Relaxed point defects in Mg2PtNi (Fm-3m)

Each is one defect in a periodic cell, named by the atoms that it adds and removes. Nearby atoms may have rearranged, and its site needn't be the most stable one. Unless it was free, the lattice is the bulk crystal's, which may come from another functional.

One Ni vacancy (Mg32Ni15Pt16, net moment 0.6 μB), relaxed in r2SCAN:
63
Lattice="6.1873 -6.1873 6.1377 6.1873 6.1873 6.1377 -6.1873 6.1873 6.1377" pbc="T T T"
Pt 0 0 0
Ni 3.094 -3.094 3.069
Ni 0.023 0.023 3.069
Pt 3.094 -0.042 3.069
Ni -3.094 3.094 3.069
Pt -0.042 3.094 3.069
Mg 4.647 -4.635 4.611
Mg 4.647 -1.552 4.611
Mg 1.571 1.571 4.582
Mg 4.616 1.571 4.582
Mg -4.635 4.647 4.611
Mg -1.552 4.647 4.611
Mg 1.571 4.616 4.582
Mg 4.616 4.616 4.582
Pt 3.094 -3.094 6.138
Pt 0 0 6.138
Ni 3.094 0.019 6.119
Pt 6.187 0 6.138
Pt -3.094 3.094 6.138
Ni 0.019 3.094 6.119
Ni 6.168 3.094 6.119
Pt 0 6.187 6.138
Ni 3.094 6.168 6.119
Ni 6.206 -3.094 6.157
Pt 3.094 3.094 6.186
Ni -3.094 6.206 6.157
Mg 1.552 -1.54 7.665
Mg 4.635 -1.54 7.665
Mg 1.538 1.538 7.678
Mg 4.649 1.538 7.678
Mg -1.54 1.552 7.665
Mg 7.727 1.552 7.665
Mg -1.54 4.635 7.665
Mg 1.538 4.649 7.678
Mg 4.649 4.649 7.678
Mg 7.727 4.635 7.665
Mg 1.552 7.727 7.665
Mg 4.635 7.727 7.665
Pt 3.094 0 9.207
Ni 6.21 -0.023 9.207
Pt 9.281 0.042 9.207
Pt 0 3.094 9.207
Ni 3.094 3.094 9.207
Pt 6.187 3.094 9.207
Ni -0.023 6.21 9.207
Pt 3.094 6.187 9.207
Pt 0.042 9.281 9.207
Mg 1.538 1.538 10.735
Mg 4.649 1.538 10.735
Mg 7.727 1.552 10.748
Mg 1.538 4.649 10.735
Mg 4.649 4.649 10.735
Mg 7.727 4.635 10.748
Mg 1.552 7.727 10.748
Mg 4.635 7.727 10.748
Pt 3.094 3.094 12.227
Ni 6.168 3.094 12.294
Ni 3.094 6.168 12.294
Mg 1.571 1.571 13.831
Mg 4.616 1.571 13.831
Mg 1.571 4.616 13.831
Mg 4.616 4.616 13.831
Ni 6.165 6.165 15.344
